Relaxed surfaces of Na2Sn5Cu5Sc4K (P3m1)

Miller indices refer to the conventional cell with roughly a = 4.4 Å, c = 23.7 Å. A slab's termination, or an adsorbate's site, needn't be the most stable one. Unless it was free, the lattice is the bulk crystal's, which may come from another functional.

A (0001) slab (5 Cu, 1 K, 2 Na, 4 Sc and 5 Sn atoms), relaxed in r2SCAN+rVV10 with the first 11 atoms held:
17
Lattice="4.4036 0 0 -2.2018 3.8137 0 0 0 35.9496" pbc="T T F"
Cu 0 2.542 12.498
Sn 2.202 1.271 13.09
Sc 0 0 14.676
Cu 2.202 1.271 15.824
Sn 0 2.542 16.502
Sc 0 0 18.087
Cu 0 2.542 19.223
Sn 2.202 1.271 19.917
Sc 0 0 21.548
Cu 2.202 1.271 22.654
Sn 0 2.542 23.269
Na 0 0 7.823
Sn 0 2.542 9.663
Cu 2.202 1.271 9.892
Sc 0 0 11.26
Na 0 0 25.008
K 0 2.542 28.11

A (11-23) slab (25 Cu, 5 K, 10 Na, 20 Sc and 25 Sn atoms), relaxed in r2SCAN+rVV10 with the first 38 atoms held:
85
Lattice="7.6273 0 0 3.8137 24.7459 0 0 0 28.6481" pbc="T T F"
Cu 1.271 7.191 12.049
Na 3.814 23.597 12.024
Sn 6.356 7.845 12.23
Na 7.627 16.636 12.38
Sn 2.542 0.676 12.529
Cu 5.085 0.887 12.588
Sc 3.814 9.372 12.653
Sc 7.627 2.202 12.952
Cu 6.356 10.467 12.956
Sn 8.899 11.135 13.142
K 10.17 19.677 13.223
Cu 2.542 3.399 13.283
Sn 5.085 3.968 13.441
Sc 3.814 12.707 13.577
Sc 7.627 5.497 13.865
Cu 8.899 13.774 13.872
Sn 6.356 14.366 14.036
Na 7.627 23.01 14.146
Cu 5.085 6.603 14.171
Sn 2.542 7.257 14.352
Na 3.814 16.048 14.502
Sn 6.356 0.088 14.651
Cu 1.271 0.3 14.71
Sc 7.627 8.784 14.775
Sc 3.814 1.614 15.074
Cu 2.542 9.879 15.078
Sn 5.085 10.548 15.264
K 6.356 19.089 15.345
Cu 6.356 2.811 15.405
Sn 1.271 3.381 15.563
Sc 7.627 12.119 15.699
Sc 3.814 4.909 15.987
Cu 5.085 13.186 15.994
Sn 2.542 13.778 16.158
Cu 1.271 6.016 16.293
Na 3.814 22.422 16.268
Sn 6.356 6.669 16.474
Na 7.627 15.46 16.624
Na 0.137 0.238 7.774
Sn 2.476 2.231 8.029
Cu 4.97 2.605 8.524
Sc 7.649 3.518 8.809
Sn 5.214 5.257 9.061
Cu 2.663 4.607 9.172
Na 7.543 24.506 9.655
Sc 7.681 6.692 9.756
Cu 4.978 7.766 10.03
Sn 2.464 8.542 10.022
Sn 6.381 1.321 10.348
Cu 1.333 1.628 10.413
Sc 7.635 9.954 10.65
K 6.376 20.374 10.581
Sc 3.806 2.861 10.875
Sn 5.121 11.711 10.913
Cu 2.592 11.109 10.955
Cu 6.351 4.089 11.189
Sn 1.276 4.583 11.364
Sc 7.552 13.177 11.599
Sn 2.451 14.625 11.562
Sc 3.804 6.109 11.688
Cu 4.965 14.27 11.842
Cu 4.943 0.181 16.918
Sc 3.766 8.115 16.946
Sn 6.255 24.276 17.014
Sc 7.64 1.104 17.122
Cu 6.289 9.28 17.204
Sn 8.863 9.905 17.235
Cu 2.674 2.161 17.402
Sc 3.823 11.398 17.727
K 10.268 18.266 17.746
Sn 5.207 2.765 17.823
Sc 7.649 4.377 17.988
Cu 8.901 12.472 18.107
Cu 4.955 5.432 18.291
Sn 6.362 13.281 18.444
Sn 2.449 6.095 18.746
Sc 7.62 7.607 18.907
Na 3.355 14.343 19.176
Cu 2.429 8.91 19.295
Sn 5.023 9.156 19.591
Sc 7.477 10.717 19.583
K 6.431 16.768 19.921
Cu 4.978 11.821 20.102
Sn 2.467 11.489 20.508
Na 7.687 13.297 21.446

A (0001) slab (5 Cu, 1 K, 2 Na, 4 Sc and 5 Sn atoms), relaxed in r2SCAN+rVV10 with the first 11 atoms held:
17
Lattice="4.4036 0 0 -2.2018 3.8137 0 0 0 36.2528" pbc="T T F"
Sn 0 2.542 13.131
Cu 2.202 1.271 13.351
Sc 0 0 14.715
Cu 0 2.542 15.957
Sn 2.202 1.271 16.548
Sc 0 0 18.134
Cu 2.202 1.271 19.282
Sn 0 2.542 19.96
Sc 0 0 21.545
Cu 0 2.542 22.681
Sn 2.202 1.271 23.375
K 0 2.542 7.905
Na 0 0 11.245
Sc 0 0 25.011
Cu 2.202 1.271 26.124
Sn 0 2.542 26.727
Na 0 0 28.476

A (11-22) slab (25 Cu, 5 K, 10 Na, 20 Sc and 25 Sn atoms), relaxed in r2SCAN+rVV10 with the first 36 atoms held:
85
Lattice="7.6273 0 0 0 24.2511 0 0 0 27.3504" pbc="T T F"
Sn 6.356 8.205 11.529
K 2.542 20.078 11.482
Sc 3.814 9.763 11.817
Cu 6.356 10.88 12.023
Sn 1.271 11.562 12.149
Na 0 23.479 12.11
Sc 3.814 13.166 12.445
Sn 2.542 1.089 12.454
Cu 5.085 1.305 12.494
Cu 1.271 14.254 12.646
Sc 0 2.646 12.742
Sn 6.356 14.859 12.758
Cu 2.542 3.868 12.967
Sn 5.085 4.449 13.075
Na 3.814 16.575 13.075
Sc 0 6.009 13.363
Cu 5.085 7.138 13.571
K 6.356 19.678 13.648
Sn 2.542 7.805 13.694
Sc 0 9.364 13.982
Cu 2.542 10.48 14.188
Sn 5.085 11.163 14.314
Na 3.814 23.079 14.276
Sn 6.356 0.689 14.619
Sc 0 12.767 14.61
Cu 1.271 0.905 14.659
Cu 5.085 13.855 14.811
Sc 3.814 2.247 14.907
Sn 2.542 14.459 14.923
Cu 6.356 3.468 15.132
Sn 1.271 4.049 15.24
Na 0 16.176 15.24
Sc 3.814 5.609 15.528
Cu 1.271 6.738 15.736
K 2.542 19.278 15.813
Sn 6.356 7.405 15.859
Na 0.196 0.195 7.83
Sn 2.486 2.267 7.849
Cu 4.976 2.703 8.303
Sc 0.033 3.62 8.504
Sn 5.232 5.384 8.604
Cu 2.682 4.735 8.776
K 6.314 20.128 8.859
Sc 0.08 6.876 9.172
Cu 4.994 7.978 9.338
Sn 2.488 8.773 9.269
Na 3.757 24.145 9.661
Sc 0.004 10.167 9.756
Cu 2.523 11.511 9.946
Sn 5.088 11.896 9.861
Sn 2.489 14.547 10.089
Sn 6.384 1.571 10.223
Cu 1.339 1.879 10.271
Sc 7.515 13.389 10.43
Sc 3.811 3.13 10.619
Cu 4.993 14.55 10.573
Cu 6.362 4.393 10.826
Na 0.313 16.745 10.914
Sn 1.285 4.917 10.956
Sc 3.809 6.452 11.134
Cu 1.296 7.649 11.432
Sc 3.765 8.889 16.205
Sn 1.236 10.7 16.335
Cu 6.289 10.074 16.357
Na 7.625 22.723 16.457
Sc 3.825 12.227 16.693
Cu 4.947 0.991 16.871
Sn 2.444 0.353 17.025
Sc 0.014 1.926 16.994
Cu 1.274 13.342 16.981
Cu 2.677 3.004 17.179
Sn 6.363 14.194 17.246
Sn 5.209 3.642 17.544
Sc 0.025 5.259 17.571
Cu 4.955 6.338 17.779
Na 3.373 15.309 17.84
Sn 2.448 7.038 18.173
Sc 7.619 8.559 18.2
K 6.376 17.95 18.26
Cu 2.427 9.893 18.474
Sc 7.472 11.726 18.598
Sn 5.021 10.166 18.745
Cu 4.974 12.876 19.014
Sn 2.462 12.576 19.451
Na 0.048 14.5 20.18

A (11-21) slab (25 Cu, 5 K, 10 Na, 20 Sc and 25 Sn atoms), relaxed in r2SCAN+rVV10 with the first 30 atoms held:
85
Lattice="7.6273 0 0 3.8137 23.9494 0 0 0 26.2045" pbc="T T F"
Sc 3.814 13.535 11.238
Cu 8.899 14.636 11.34
Sn 6.356 15.248 11.396
Na 3.814 16.987 11.557
K 6.356 20.129 11.847
Na 3.814 23.572 12.165
Sn 2.542 1.508 12.339
Cu 5.085 1.727 12.359
Sc 7.627 3.085 12.485
Cu 2.542 4.321 12.599
Sn 5.085 4.91 12.653
Sc 7.627 6.49 12.799
Cu 5.085 7.633 12.905
Sn 2.542 8.308 12.967
Sc 7.627 9.886 13.113
Cu 2.542 11.017 13.217
Sn 5.085 11.708 13.281
Sc 7.627 13.332 13.431
Cu 5.085 14.434 13.532
Sn 2.542 15.046 13.589
Na 7.627 16.784 13.749
K 10.17 19.926 14.04
Na 7.627 23.37 14.357
Sn 6.356 1.305 14.532
Cu 1.271 1.524 14.552
Sc 3.814 2.882 14.677
Cu 6.356 4.119 14.791
Sn 1.271 4.708 14.846
Sc 3.814 6.287 14.991
Cu 1.271 7.43 15.097
K 3.054 11.555 6.02
Sn 2.48 2.269 7.639
Na 0.1 0.306 7.69
Cu 4.98 2.727 8.052
Sn 5.216 5.44 8.115
Sc 7.657 3.685 8.193
Cu 2.673 4.816 8.348
Sn 2.479 8.842 8.43
Sc 7.66 6.984 8.569
Cu 5.015 8.131 8.627
Sn 2.508 14.682 8.734
Sn 5.104 12.015 8.795
Sc 7.666 10.294 8.916
Cu 2.46 11.784 8.996
Cu 5.025 14.694 9.235
Sc 7.573 13.505 9.264
Na 7.966 16.888 9.323
Na 3.741 0.104 9.667
Sn 6.382 1.779 10.076
Cu 1.335 2.071 10.088
Sc 3.8 3.381 10.32
Cu 6.356 4.649 10.418
Sn 1.284 5.198 10.504
Sc 3.817 6.731 10.536
Cu 1.295 7.961 10.714
Sn 6.344 8.534 10.829
Sc 3.771 10.092 10.852
Cu 6.314 11.251 11.047
Sn 8.879 11.87 11.235
Sn 6.35 8.105 15.118
Sn 8.866 11.431 15.348
Sc 3.77 9.618 15.366
Cu 6.293 10.812 15.406
Sc 3.83 12.99 15.55
Cu 8.906 14.129 15.741
Sn 6.365 14.998 15.91
Na 4.336 23.003 16.017
Na 3.396 16.194 16.415
K 6.322 19.003 16.601
Cu 4.979 1.941 16.766
Sc 7.653 2.753 16.775
Cu 2.707 3.893 16.863
Sn 2.471 1.243 17.004
Sc 7.666 6.153 17.059
Sn 5.233 4.554 17.202
Cu 4.976 7.261 17.159
Sc 7.61 9.461 17.369
Sn 2.456 7.963 17.494
Cu 2.438 10.821 17.538
Sc 7.474 12.675 17.508
Sn 5.028 11.123 17.775
Cu 4.981 13.853 17.792
Sn 2.473 13.587 18.261
K 8.732 23.263 18.533
Na 7.774 15.696 18.664
